Relaxed crystal structures

NaSbO3 (Cmcm), relaxed in r2SCAN:
{"group": "Cmcm", "cell": {"a": 3.01, "b": 10.577, "c": 7.4}, "sites": [["Na", "4c", 0, 0.261, 0.25], ["Sb", "4a", 0, 0, 0], ["O", "4c", 0.5, 0.433, 0.25], ["O", "8f", 0.5, 0.1207, 0.0517]]}

NaSbO3 (Pnma), relaxed in r2SCAN:
{"group": "Pnma", "cell": {"a": 6.742, "b": 3.114, "c": 11.972}, "sites": [["Na", "4c", 0.4289, 0.25, 0.7875], ["Sb", "4c", 0.1998, 0.25, 0.0448], ["O", "4c", 0.301, 0.25, 0.1896], ["O", "4c", 0.1674, 0.25, 0.4729], ["O", "4c", 0.0024, 0.25, 0.9133]]}

NaSbO3 (Imma), relaxed in r2SCAN:
{"group": "Imma", "cell": {"a": 5.495, "b": 7.638, "c": 5.443}, "sites": [["Na", "4e", 0, 0.25, 0.5158], ["Sb", "4a", 0, 0, 0], ["O", "4e", 0, 0.25, 0.0968], ["O", "8g", 0.25, 0.9475, 0.25]]}

NaSbO3 (Pnma), relaxed in PBEsol:
{"group": "Pnma", "cell": {"a": 5.483, "b": 7.71, "c": 5.416}, "sites": [["Na", "4c", 0.0402, 0.25, 0.991], ["Sb", "4b", 0, 0, 0.5], ["O", "4c", 0.4746, 0.25, 0.0914], ["O", "8d", 0.2955, 0.0472, 0.702]]}
